Relaxed structures from a DFT study of Ag on Sn's site in Zn2SnO4 (P4122)

They can include metastable forms and reference structures, such as a clean host or a free molecule. Learned potentials proposed many of the starting structures, and made any amorphous part.

A periodic cell (AgO160Sn39Zn80, charge +1), relaxed in r2SCAN:
280
Lattice="6.133 12.266 -8.6148 6.133 12.266 8.6148 12.266 -6.133 -8.6148" pbc="T T T"
Zn 17.013 6.135 -15.072
O 18.336 7.701 -15.136
O 16.83 3.212 -13.011
O 16.833 6.075 -12.977
O 16.82 9.342 -13.006
Sn 15.331 4.699 -12.925
O 13.833 6.075 -12.869
Zn 18.393 10.894 -12.917
O 13.836 9.342 -12.835
O 19.974 9.332 -12.842
Zn 16.838 7.693 -11.847
O 15.194 4.555 -10.854
Zn 13.645 0.007 -10.769
Sn 13.7 3.068 -10.77
O 12.326 4.568 -10.824
Zn 13.644 6.135 -10.769
Sn 13.695 9.202 -10.764
Sn 19.828 9.195 -10.767
O 12.317 10.71 -10.807
O 15.187 10.692 -10.849
O 18.457 10.698 -10.824
Zn 19.775 12.265 -10.767
O 12.327 1.566 -10.714
O 15.197 1.576 -10.686
O 12.323 7.702 -10.711
O 15.193 7.716 -10.684
O 18.456 7.696 -10.717
O 18.457 13.829 -10.714
O 21.327 13.84 -10.686
Zn 10.704 4.582 -9.699
Zn 16.839 4.579 -9.698
Zn 10.687 10.716 -9.703
Zn 16.838 10.709 -9.696
O 13.838 0.059 -8.669
O 13.845 2.926 -8.699
O 13.835 6.192 -8.669
O 7.717 9.078 -8.695
O 13.843 9.06 -8.695
O 13.819 12.327 -8.663
O 19.963 12.323 -8.667
O 7.739 12.36 -8.675
O 19.975 15.19 -8.698
Zn 12.261 -4.75 -8.61
O 10.701 0.061 -8.56
Zn 12.265 1.381 -8.615
Sn 15.337 1.441 -8.615
O 10.699 6.198 -8.561
O 16.834 6.191 -8.56
Zn 12.269 7.506 -8.614
Zn 18.399 7.507 -8.614
Sn 9.2 7.571 -8.615
Sn 15.335 7.566 -8.615
O 16.827 12.322 -8.558
Zn 12.269 13.644 -8.614
Zn 18.397 13.641 -8.615
Sn 15.332 13.699 -8.612
Sn 21.464 13.697 -8.614
O 10.687 2.933 -8.534
O 10.683 9.079 -8.531
O 16.823 9.063 -8.53
O 10.657 12.357 -8.548
O 16.814 15.195 -8.531
Zn 13.831 -1.529 -7.517
Zn 7.687 4.574 -7.542
Zn 13.823 4.574 -7.541
Zn 7.713 10.717 -7.525
Zn 13.83 10.702 -7.539
Zn 19.954 10.703 -7.542
Zn 19.953 16.837 -7.543
O 9.332 13.809 -6.571
O 9.34 -4.554 -6.548
Sn 10.827 -3.062 -6.461
Zn 10.887 0.005 -6.46
O 9.34 1.579 -6.546
O 12.207 1.568 -6.516
O 15.478 1.575 -6.543
Sn 10.833 3.07 -6.463
Zn 10.889 6.133 -6.462
Zn 17.022 6.133 -6.461
O 6.076 7.702 -6.516
O 9.34 7.715 -6.545
O 12.209 7.702 -6.517
O 15.476 7.71 -6.543
O 18.341 7.698 -6.511
Sn 4.704 9.205 -6.467
Sn 10.835 9.196 -6.46
Sn 16.968 9.199 -6.46
Zn 10.875 12.261 -6.455
Zn 17.024 12.266 -6.459
O 12.195 13.827 -6.524
O 15.469 13.843 -6.543
O 18.338 13.831 -6.514
O 21.609 13.844 -6.544
Sn 10.832 15.329 -6.458
Sn 16.966 15.334 -6.461
Zn 17.024 18.4 -6.461
O 9.336 -1.576 -6.377
O 12.209 -1.567 -6.408
O 9.335 4.557 -6.378
O 12.208 4.569 -6.407
O 15.474 4.555 -6.376
O 6.083 10.711 -6.42
O 9.342 10.689 -6.374
O 12.195 10.715 -6.426
O 15.472 10.688 -6.376
O 18.344 10.697 -6.397
O 12.199 16.825 -6.421
O 15.468 16.821 -6.378
O 18.34 16.833 -6.407
O 21.608 16.824 -6.382
Zn 7.696 1.556 -5.391
Zn 13.826 1.558 -5.388
Zn 7.694 7.687 -5.388
Zn 13.829 7.686 -5.39
Zn 7.663 13.823 -5.38
Zn 13.823 13.822 -5.39
Zn 19.961 13.819 -5.39
Zn 19.958 19.956 -5.387
O 10.696 -0.059 -4.361
O 4.554 3.199 -4.382
O 10.688 3.207 -4.392
O 16.828 3.209 -4.385
O 4.567 6.07 -4.356
O 10.699 6.076 -4.362
O 16.839 6.072 -4.354
O 10.695 9.345 -4.391
O 16.828 9.343 -4.386
O 10.692 12.214 -4.374
O 16.835 12.204 -4.354
O 10.673 15.449 -4.4
O 16.819 15.473 -4.391
O 10.701 18.33 -4.362
O 16.83 18.341 -4.361
Zn 6.133 -1.376 -4.307
Sn 9.195 -1.432 -4.306
O 7.696 -0.057 -4.251
O 13.832 -0.062 -4.258
Sn 9.2 4.7 -4.309
Sn 15.332 4.7 -4.307
Zn 6.135 4.757 -4.309
Zn 12.266 4.758 -4.307
O 7.698 6.074 -4.25
O 13.834 6.075 -4.252
Sn 9.198 10.828 -4.304
Sn 15.331 10.834 -4.308
Zn 6.131 10.889 -4.305
Zn 12.265 10.89 -4.306
Zn 18.397 10.889 -4.304
O 7.701 12.208 -4.261
O 13.828 12.207 -4.258
Sn 9.196 16.963 -4.304
Zn 12.268 17.02 -4.307
Sn 15.331 16.966 -4.309
Zn 18.398 17.025 -4.307
O 13.827 18.339 -4.257
O 7.708 3.205 -4.222
O 13.847 3.203 -4.224
O 7.71 9.338 -4.225
O 13.841 9.341 -4.229
O 19.964 12.199 -4.249
O 13.834 15.472 -4.23
O 19.98 15.467 -4.226
Zn 4.597 1.556 -3.228
Zn 10.711 1.563 -3.235
Zn 4.58 7.698 -3.238
Zn 10.714 7.693 -3.234
Zn 16.848 7.694 -3.233
Zn 10.705 13.814 -3.214
Zn 16.844 13.83 -3.234
Zn 10.708 19.956 -3.233
Zn 16.845 19.958 -3.234
Zn 7.517 0.002 -2.155
Sn 7.57 3.065 -2.154
Sn 13.698 3.064 -2.154
O 2.927 4.541 -2.232
O 6.189 4.562 -2.201
O 9.057 4.556 -2.236
O 12.326 4.566 -2.208
O 15.194 4.555 -2.236
Zn 7.512 6.134 -2.153
Zn 13.643 6.132 -2.154
Sn 7.566 9.196 -2.152
Sn 13.698 9.199 -2.156
O 6.194 10.699 -2.21
O 9.059 10.691 -2.238
O 12.324 10.702 -2.212
O 15.191 10.69 -2.238
O 18.466 10.695 -2.189
Zn 13.644 12.266 -2.152
Sn 13.697 15.331 -2.156
O 9.058 16.815 -2.239
O 12.32 16.83 -2.214
O 15.187 16.824 -2.239
Zn 13.64 18.397 -2.152
Sn 13.699 21.462 -2.152
O 6.192 1.565 -2.088
O 9.06 1.577 -2.067
O 6.191 7.697 -2.098
O 9.065 7.713 -2.072
O 12.328 7.699 -2.098
O 15.2 7.715 -2.072
O 18.468 7.697 -2.086
Sn 19.831 9.198 -2.148
Zn 7.508 12.264 -2.149
O 9.056 13.839 -2.069
O 12.324 13.83 -2.099
O 15.193 13.845 -2.073
O 12.324 19.967 -2.097
O 15.194 19.98 -2.069
O 2.932 1.545 -2.034
Zn 4.568 4.595 -1.093
Zn 10.707 4.579 -1.082
Zn 16.832 4.575 -1.081
Zn 10.706 10.71 -1.08
Zn 16.831 10.716 -1.08
Zn 10.704 16.842 -1.078
O 1.59 2.925 -0.064
O 7.694 2.922 -0.08
O 7.702 6.193 -0.054
O 13.841 6.191 -0.055
O 7.712 9.059 -0.083
O 13.85 9.062 -0.086
O 7.699 12.324 -0.051
O 13.834 12.327 -0.054
O 7.709 15.19 -0.082
O 13.84 15.194 -0.086
O 13.831 18.464 -0.053
Ag 3.065 1.49 0.005
Zn 6.137 7.51 0.002
Zn 12.27 7.507 0.002
Sn 9.205 7.568 -0.001
Sn 15.336 7.568 -0.003
Zn 12.267 13.642 0.003
Sn 9.2 13.698 0.002
Sn 15.334 13.703 -0.001
Zn 12.264 19.775 0.001
O 4.541 2.923 0.073
O 4.565 6.188 0.058
O 10.703 6.192 0.055
O 16.847 6.195 0.051
O 4.56 9.062 0.085
O 10.691 9.064 0.083
O 16.836 9.061 0.08
O 10.7 12.325 0.054
O 10.686 15.194 0.084
O 10.699 18.456 0.056
O 10.689 21.327 0.08
Zn 7.697 4.576 1.072
Zn 7.689 10.704 1.072
Zn 13.819 10.708 1.073
O 6.075 7.699 2.101
O 9.34 7.713 2.07
O 12.209 7.701 2.1
O 9.341 13.84 2.073
O 12.206 13.832 2.103
O 3.205 4.54 2.239
Zn 4.758 6.138 2.157
Sn 4.704 9.203 2.155
Sn 10.834 9.2 2.152
O 6.079 10.703 2.215
O 9.338 10.69 2.24
O 12.206 10.703 2.211
Zn 10.889 12.266 2.153
Sn 10.834 15.332 2.154
O 9.335 16.814 2.243
O 12.205 16.833 2.211
Zn 10.889 18.401 2.155
Zn 7.696 7.689 3.225
Zn 7.695 13.817 3.219
O 10.69 9.342 4.225
Sn 9.199 10.829 4.306
Zn 6.134 10.89 4.31
O 10.696 12.209 4.266
Sn 9.201 16.964 4.308
O 7.706 9.343 4.393
O 7.707 12.217 4.38
O 7.724 15.45 4.408
O 6.206 10.715 6.43
O 9.058 10.69 6.378
Zn 7.523 12.264 6.46

A periodic cell (AgO160Sn39Zn80, charge -2, atomic moments summing to 0.9 μB), relaxed in r2SCAN:
280
Lattice="6.133 12.266 -8.6148 6.133 12.266 8.6148 12.266 -6.133 -8.6148" pbc="T T T"
Zn 17.049 6.139 -15.077
O 18.35 7.701 -15.089
O 16.814 3.2 -13.002
O 16.831 6.071 -12.966
O 16.818 9.34 -12.999
Sn 15.333 4.7 -12.923
O 13.83 6.072 -12.871
Zn 18.405 10.89 -12.917
O 13.85 9.328 -12.844
O 19.956 9.365 -12.811
Zn 16.848 7.695 -11.85
O 15.186 4.556 -10.851
O 15.189 10.681 -10.855
Zn 13.642 -0.022 -10.762
Sn 13.697 3.06 -10.775
O 12.324 4.562 -10.825
Zn 13.64 6.128 -10.768
Sn 13.696 9.193 -10.772
Sn 19.827 9.208 -10.757
O 12.321 10.681 -10.845
O 18.453 10.71 -10.803
Zn 19.778 12.271 -10.764
O 12.325 1.563 -10.716
O 15.194 1.585 -10.686
O 12.324 7.689 -10.72
O 15.193 7.708 -10.686
O 18.453 7.704 -10.702
O 18.461 13.841 -10.715
O 21.333 13.855 -10.684
Zn 10.706 4.573 -9.696
Zn 16.832 4.578 -9.692
Zn 10.701 10.721 -9.685
Zn 16.828 10.717 -9.694
O 13.733 -3.153 -8.725
O 13.829 0.069 -8.663
O 13.841 2.93 -8.704
O 13.826 6.194 -8.669
O 7.711 9.036 -8.701
O 13.837 9.065 -8.7
O 7.608 12.213 -8.73
O 13.823 12.33 -8.682
O 19.969 12.339 -8.664
O 19.979 15.199 -8.699
Zn 12.363 -4.749 -8.595
O 10.706 0.053 -8.561
Zn 12.269 1.371 -8.615
Sn 15.333 1.431 -8.618
O 10.703 6.18 -8.56
O 16.825 6.196 -8.561
Zn 12.259 7.517 -8.612
Zn 18.396 7.513 -8.607
Sn 9.203 7.558 -8.616
Sn 15.325 7.571 -8.614
O 16.825 12.333 -8.567
Zn 12.175 13.648 -8.626
Zn 18.393 13.644 -8.618
Sn 15.314 13.7 -8.618
Sn 21.473 13.711 -8.618
O 10.69 2.924 -8.532
O 10.693 9.036 -8.527
O 16.812 9.064 -8.535
O 10.797 12.211 -8.495
O 16.822 15.192 -8.537
Zn 13.826 -1.589 -7.558
Zn 7.69 4.567 -7.547
Zn 13.818 4.571 -7.546
Zn 7.697 10.716 -7.547
Zn 13.783 10.731 -7.534
Zn 19.956 10.717 -7.534
Zn 19.962 16.842 -7.539
O 9.347 -4.557 -6.538
Sn 10.848 -3.068 -6.458
Zn 10.892 -0.004 -6.459
O 9.341 1.573 -6.548
O 12.207 1.567 -6.511
O 15.464 1.583 -6.548
Sn 10.833 3.064 -6.462
Zn 10.887 6.134 -6.457
Zn 17.028 6.138 -6.461
O 6.075 7.699 -6.514
O 9.343 7.691 -6.543
O 12.203 7.696 -6.509
O 15.465 7.712 -6.548
O 18.338 7.71 -6.514
Sn 4.704 9.203 -6.46
Sn 10.826 9.204 -6.456
Sn 16.959 9.206 -6.465
Zn 10.822 12.303 -6.465
Zn 17.011 12.27 -6.464
O 12.238 13.832 -6.498
O 15.479 13.84 -6.546
O 18.341 13.837 -6.521
O 21.607 13.853 -6.549
Sn 10.806 15.298 -6.451
Sn 16.963 15.332 -6.469
Zn 17.016 18.392 -6.462
O 9.34 -1.58 -6.374
O 12.206 -1.555 -6.392
O 9.337 4.546 -6.38
O 12.205 4.565 -6.407
O 15.461 4.551 -6.383
O 6.077 10.691 -6.384
O 12.203 10.692 -6.368
O 15.455 10.689 -6.379
O 18.323 10.714 -6.431
O 12.196 16.828 -6.377
O 15.465 16.815 -6.38
O 18.34 16.831 -6.412
O 21.602 16.819 -6.374
O 9.313 10.651 -6.348
O 9.45 13.82 -6.208
Zn 7.69 1.55 -5.39
Zn 13.829 1.55 -5.387
Zn 7.698 7.688 -5.39
Zn 13.822 7.693 -5.387
Zn 7.727 13.825 -5.37
Zn 13.823 13.813 -5.389
Zn 19.96 13.824 -5.393
Zn 19.967 19.951 -5.396
O 10.701 -0.06 -4.354
O 4.572 3.23 -4.414
O 10.689 3.202 -4.391
O 16.816 3.209 -4.399
O 4.564 6.082 -4.374
O 10.697 6.062 -4.356
O 16.819 6.078 -4.379
O 10.679 9.312 -4.379
O 16.808 9.333 -4.403
O 16.836 12.205 -4.367
O 16.829 15.47 -4.396
O 16.831 18.332 -4.362
O 10.69 18.361 -4.354
Zn 6.134 -1.386 -4.315
Sn 9.2 -1.434 -4.307
O 7.7 -0.065 -4.26
Sn 9.192 4.693 -4.309
Sn 15.33 4.702 -4.312
Zn 6.123 4.756 -4.308
Zn 12.264 4.754 -4.306
O 7.696 6.069 -4.258
O 13.826 6.073 -4.257
O 19.932 9.401 -4.275
Sn 9.202 10.826 -4.289
Sn 15.338 10.828 -4.303
Zn 6.135 10.882 -4.3
Zn 12.274 10.882 -4.305
Zn 18.408 10.887 -4.31
O 10.725 12.157 -4.277
O 19.973 12.228 -4.259
O 10.73 15.533 -4.332
Sn 9.202 16.968 -4.299
Zn 12.254 17.022 -4.303
Sn 15.329 16.956 -4.309
Zn 18.398 17.02 -4.31
O 13.832 18.332 -4.253
O 13.833 -0.048 -4.238
O 7.714 3.197 -4.232
O 13.843 3.206 -4.224
O 7.709 9.321 -4.209
O 13.847 9.33 -4.214
O 7.688 12.186 -4.215
O 13.848 12.204 -4.236
O 13.861 15.458 -4.214
O 19.975 15.474 -4.229
Zn 10.703 13.837 -3.261
Zn 4.537 1.554 -3.242
Zn 10.704 1.557 -3.225
Zn 4.572 7.683 -3.23
Zn 10.709 7.681 -3.225
Zn 16.855 7.692 -3.234
Zn 16.846 13.821 -3.239
Zn 10.718 19.969 -3.235
Zn 16.84 19.959 -3.239
O 2.818 1.558 -2.398
Sn 7.549 3.056 -2.157
Sn 13.707 3.073 -2.153
O 9.057 4.548 -2.243
O 2.935 4.576 -2.247
O 6.189 4.567 -2.218
O 12.329 4.569 -2.205
O 15.205 4.559 -2.239
Zn 13.657 6.133 -2.152
Sn 19.858 9.168 -2.155
O 6.186 10.689 -2.193
O 9.054 10.667 -2.215
O 12.338 10.687 -2.186
O 15.207 10.678 -2.231
O 18.465 10.696 -2.233
Zn 13.64 12.26 -2.154
Sn 13.7 15.327 -2.154
O 9.052 16.839 -2.219
O 12.34 16.839 -2.186
O 15.2 16.814 -2.236
Zn 13.648 18.404 -2.156
Sn 13.708 21.471 -2.158
Zn 7.484 -0.008 -2.147
O 6.182 1.557 -2.136
O 9.057 1.576 -2.077
Zn 7.5 6.119 -2.15
O 6.187 7.689 -2.095
O 9.056 7.693 -2.067
O 12.33 7.691 -2.097
O 15.195 7.699 -2.07
O 18.431 7.698 -2.111
Sn 7.559 9.187 -2.147
Sn 13.71 9.192 -2.146
Zn 7.504 12.263 -2.147
O 12.325 13.831 -2.097
O 15.203 13.842 -2.07
O 9.056 13.853 -2.064
O 12.33 19.968 -2.101
O 15.197 19.96 -2.075
Zn 4.562 4.535 -1.052
Zn 10.7 4.57 -1.086
Zn 16.885 4.604 -1.082
Zn 10.708 10.705 -1.082
Zn 16.878 10.69 -1.078
Zn 10.706 16.848 -1.085
O 7.727 2.937 -0.096
O 13.845 6.191 -0.052
O 7.708 9.044 -0.078
O 13.848 9.046 -0.077
O 7.696 12.326 -0.052
O 13.837 12.32 -0.054
O 7.708 15.197 -0.074
O 13.853 15.185 -0.083
O 13.837 18.449 -0.054
Ag 3.068 1.393 0.004
O 4.566 6.197 0.049
O 7.697 6.178 -0.047
Zn 6.133 7.497 0.006
Sn 9.199 7.55 -0.001
Zn 12.276 7.498 0
Sn 15.356 7.563 0.001
Zn 12.267 13.638 -0.006
Sn 9.198 13.7 0.002
Sn 15.34 13.689 -0.004
O 10.704 18.468 0.049
Zn 12.275 19.78 -0.002
O 4.668 2.976 0.118
O 10.705 6.182 0.05
O 16.848 6.197 0.071
O 10.689 9.046 0.075
O 4.548 9.063 0.08
O 16.806 9.071 0.099
O 10.698 12.324 0.052
O 10.688 15.196 0.077
O 10.693 21.34 0.083
Zn 7.65 4.552 1.088
Zn 7.685 10.701 1.071
Zn 13.833 10.696 1.07
Zn 4.744 6.108 2.149
O 6.066 7.691 2.1
O 9.343 7.695 2.066
O 12.209 7.687 2.097
Sn 4.695 9.195 2.149
Sn 10.839 9.192 2.141
Zn 10.892 12.264 2.148
O 12.21 13.836 2.087
O 9.339 13.852 2.068
Sn 10.834 15.339 2.146
O 6.062 10.693 2.188
O 9.341 10.668 2.213
O 12.214 10.69 2.191
O 9.344 16.838 2.223
O 12.212 16.836 2.193
Zn 10.891 18.401 2.151
O 3.192 4.571 2.252
Zn 7.69 7.679 3.223
Zn 7.696 13.839 3.27
O 10.691 9.322 4.205
O 10.712 12.184 4.216
Sn 9.196 10.825 4.286
Zn 6.126 10.891 4.308
O 7.678 12.16 4.283
Sn 9.194 16.967 4.304
O 7.72 9.313 4.381
O 9.088 10.652 6.347
O 6.2 10.695 6.371
Zn 7.588 12.302 6.471

A periodic cell (AgO160Sn39Zn80, atomic moments summing to 0.9 μB), relaxed in r2SCAN:
280
Lattice="6.133 12.266 -8.6148 6.133 12.266 8.6148 12.266 -6.133 -8.6148" pbc="T T T"
Zn 17.026 6.137 -15.071
O 18.345 7.699 -15.122
O 16.826 3.211 -13.01
O 16.833 6.074 -12.972
O 16.819 9.339 -13.004
Sn 15.332 4.7 -12.924
O 13.833 6.074 -12.869
Zn 18.399 10.89 -12.918
O 13.839 9.338 -12.837
O 19.968 9.343 -12.829
Zn 16.839 7.692 -11.844
O 15.191 4.554 -10.853
O 15.187 10.69 -10.851
Zn 13.644 -0.006 -10.767
Sn 13.698 3.063 -10.771
O 12.326 4.566 -10.823
Zn 13.642 6.134 -10.768
Sn 13.692 9.204 -10.766
Sn 19.825 9.2 -10.761
O 12.316 10.705 -10.814
O 18.454 10.703 -10.816
Zn 19.774 12.268 -10.765
O 12.326 1.562 -10.715
O 15.196 1.577 -10.686
O 12.322 7.701 -10.713
O 15.19 7.716 -10.684
O 18.452 7.699 -10.71
O 18.456 13.835 -10.713
O 21.328 13.846 -10.685
Zn 10.705 4.581 -9.696
Zn 16.835 4.577 -9.692
Zn 10.687 10.725 -9.697
Zn 16.834 10.713 -9.693
O 13.836 0.054 -8.666
O 13.845 2.923 -8.7
O 13.83 6.194 -8.668
O 7.717 9.077 -8.697
O 13.841 9.063 -8.697
O 7.736 12.337 -8.684
O 13.812 12.33 -8.669
O 19.963 12.331 -8.665
O 19.975 15.194 -8.699
Zn 12.288 -4.756 -8.61
O 10.702 0.059 -8.562
Zn 12.268 1.374 -8.615
Sn 15.335 1.432 -8.615
O 10.699 6.199 -8.561
O 16.829 6.193 -8.56
Zn 12.265 7.514 -8.613
Zn 18.397 7.51 -8.612
Sn 9.2 7.574 -8.615
Sn 15.331 7.568 -8.613
O 16.823 12.328 -8.56
Zn 12.241 13.65 -8.616
Zn 18.393 13.644 -8.615
Sn 15.322 13.7 -8.612
Sn 21.466 13.703 -8.615
O 10.69 2.931 -8.533
O 10.684 9.076 -8.528
O 16.817 9.064 -8.53
O 10.665 12.336 -8.543
O 16.811 15.195 -8.532
Zn 13.835 -1.564 -7.535
Zn 7.692 4.576 -7.544
Zn 13.821 4.573 -7.543
Zn 7.714 10.728 -7.53
Zn 13.815 10.712 -7.536
Zn 19.954 10.71 -7.54
Zn 19.956 16.841 -7.542
O 9.344 -4.554 -6.546
Sn 10.838 -3.066 -6.459
Zn 10.891 -0.001 -6.462
O 9.343 1.578 -6.547
O 12.207 1.566 -6.515
O 15.473 1.575 -6.544
Sn 10.835 3.068 -6.463
Zn 10.889 6.135 -6.46
Zn 17.021 6.132 -6.461
O 6.077 7.706 -6.516
O 9.342 7.713 -6.545
O 12.206 7.706 -6.514
O 15.471 7.712 -6.544
O 18.336 7.701 -6.515
Sn 4.707 9.209 -6.466
Sn 10.832 9.206 -6.455
Sn 16.963 9.203 -6.46
Zn 17.021 12.267 -6.46
O 12.208 13.829 -6.52
O 15.471 13.844 -6.543
O 18.338 13.834 -6.515
O 21.61 13.851 -6.545
Sn 16.964 15.335 -6.463
Zn 17.021 18.398 -6.461
O 9.339 -1.58 -6.378
O 12.212 -1.568 -6.409
O 9.337 4.555 -6.379
O 12.207 4.569 -6.407
O 15.469 4.552 -6.379
O 6.085 10.709 -6.413
O 9.332 10.683 -6.362
O 12.191 10.719 -6.414
O 15.465 10.69 -6.377
O 18.337 10.703 -6.409
Zn 10.845 12.282 -6.45
O 9.376 13.816 -6.412
Sn 10.815 15.314 -6.449
O 12.192 16.818 -6.414
O 15.465 16.819 -6.379
O 18.34 16.833 -6.408
O 21.607 16.826 -6.38
Zn 7.696 1.554 -5.392
Zn 13.827 1.555 -5.386
Zn 7.696 7.689 -5.386
Zn 13.826 7.689 -5.386
Zn 7.693 13.82 -5.376
Zn 13.82 13.82 -5.39
Zn 19.961 13.822 -5.391
Zn 19.961 19.954 -5.389
O 10.699 -0.062 -4.36
O 4.561 3.214 -4.4
O 10.686 3.206 -4.392
O 16.824 3.21 -4.389
O 4.567 6.076 -4.364
O 10.697 6.072 -4.359
O 16.831 6.073 -4.361
O 10.691 9.337 -4.386
O 16.82 9.339 -4.391
O 16.838 12.202 -4.356
O 10.694 15.482 -4.372
O 16.821 15.473 -4.393
O 10.698 18.34 -4.359
O 16.83 18.338 -4.36
Zn 6.133 -1.377 -4.31
Sn 9.196 -1.434 -4.307
O 7.698 -0.059 -4.255
Sn 9.196 4.699 -4.308
Sn 15.33 4.7 -4.308
Zn 6.13 4.755 -4.309
Zn 12.265 4.757 -4.306
O 7.695 6.072 -4.253
O 13.831 6.074 -4.254
Sn 9.199 10.828 -4.294
Sn 15.332 10.832 -4.306
Zn 6.133 10.888 -4.302
Zn 12.266 10.892 -4.306
Zn 18.402 10.886 -4.305
O 10.702 12.197 -4.335
O 13.834 12.206 -4.252
O 19.965 12.21 -4.254
Sn 9.197 16.968 -4.3
Zn 12.261 17.018 -4.307
Sn 15.329 16.965 -4.309
Zn 18.398 17.023 -4.308
O 13.826 18.336 -4.256
O 13.83 -0.057 -4.25
O 7.71 3.202 -4.226
O 13.844 3.205 -4.224
O 7.709 9.334 -4.218
O 13.84 9.34 -4.225
O 19.969 9.347 -4.24
O 7.693 12.2 -4.24
O 13.844 15.468 -4.223
O 19.979 15.47 -4.226
Zn 4.576 1.56 -3.242
Zn 10.708 1.559 -3.232
Zn 4.578 7.695 -3.237
Zn 10.71 7.689 -3.229
Zn 16.851 7.691 -3.232
Zn 10.706 13.826 -3.226
Zn 16.844 13.826 -3.235
Zn 10.71 19.96 -3.233
Zn 16.841 19.96 -3.236
Zn 7.507 0.001 -2.156
O 2.893 1.552 -2.202
Sn 7.561 3.063 -2.157
Sn 13.699 3.068 -2.154
O 2.928 4.552 -2.244
O 6.186 4.562 -2.203
O 9.055 4.551 -2.238
O 12.325 4.568 -2.207
O 15.194 4.556 -2.237
Zn 7.507 6.128 -2.151
Zn 13.646 6.133 -2.154
Sn 7.562 9.193 -2.15
Sn 13.7 9.198 -2.154
Sn 19.848 9.179 -2.164
O 6.189 10.695 -2.2
O 9.056 10.683 -2.226
O 12.329 10.699 -2.201
O 15.195 10.686 -2.237
O 18.472 10.686 -2.198
Zn 13.644 12.267 -2.153
Sn 13.699 15.333 -2.154
O 9.054 16.824 -2.23
O 12.327 16.836 -2.203
O 15.192 16.823 -2.238
Zn 13.643 18.402 -2.154
Sn 13.701 21.472 -2.156
O 6.186 1.564 -2.105
O 9.058 1.577 -2.069
O 6.189 7.694 -2.096
O 9.06 7.706 -2.069
O 12.327 7.698 -2.098
O 15.198 7.712 -2.073
O 18.457 7.694 -2.092
Zn 7.505 12.264 -2.147
O 9.056 13.845 -2.068
O 12.326 13.833 -2.097
O 15.197 13.846 -2.072
O 12.326 19.973 -2.098
O 15.194 19.98 -2.07
Zn 4.561 4.574 -1.085
Zn 10.703 4.578 -1.082
Zn 16.843 4.582 -1.084
Zn 10.707 10.709 -1.078
Zn 16.844 10.708 -1.08
Zn 10.704 16.848 -1.081
O 1.586 2.916 -0.082
O 7.696 2.925 -0.087
O 7.699 6.189 -0.051
O 13.844 6.194 -0.054
O 7.71 9.053 -0.081
O 13.853 9.058 -0.084
O 7.698 12.327 -0.05
O 13.836 12.328 -0.054
O 7.708 15.193 -0.079
O 13.847 15.193 -0.085
O 13.833 18.466 -0.053
Ag 3.067 1.468 0
Zn 6.133 7.504 0.004
Zn 12.272 7.506 0.001
Sn 9.202 7.562 0
Sn 15.345 7.567 -0.005
Zn 12.268 13.643 0
Sn 9.2 13.701 0.001
Sn 15.337 13.701 -0.003
Zn 12.267 19.781 0
O 4.543 2.92 0.083
O 4.564 6.185 0.053
O 10.703 6.191 0.054
O 16.852 6.195 0.057
O 4.555 9.059 0.085
O 10.691 9.057 0.082
O 16.834 9.061 0.086
O 10.7 12.327 0.052
O 10.688 15.197 0.078
O 10.701 18.464 0.052
O 10.689 21.333 0.081
Zn 7.681 4.569 1.075
Zn 7.687 10.704 1.071
Zn 13.825 10.707 1.071
O 6.071 7.693 2.102
O 9.342 7.709 2.069
O 12.209 7.697 2.099
O 9.342 13.846 2.069
O 12.21 13.835 2.097
Sn 10.836 15.337 2.145
O 3.199 4.55 2.245
Zn 4.751 6.124 2.155
Sn 4.701 9.197 2.156
Sn 10.837 9.198 2.15
O 6.072 10.698 2.204
O 9.339 10.683 2.227
O 12.211 10.698 2.202
Zn 10.893 12.267 2.15
O 9.34 16.826 2.23
O 12.209 16.837 2.202
Zn 10.893 18.404 2.152
Zn 7.695 7.687 3.225
Zn 7.695 13.822 3.224
O 10.691 9.338 4.218
O 10.705 12.2 4.244
Sn 9.198 10.828 4.295
Zn 6.133 10.893 4.309
O 7.696 12.197 4.339
Sn 9.198 16.969 4.3
O 7.708 9.335 4.388
O 6.209 10.72 6.418
O 9.068 10.682 6.365
Zn 7.558 12.281 6.453
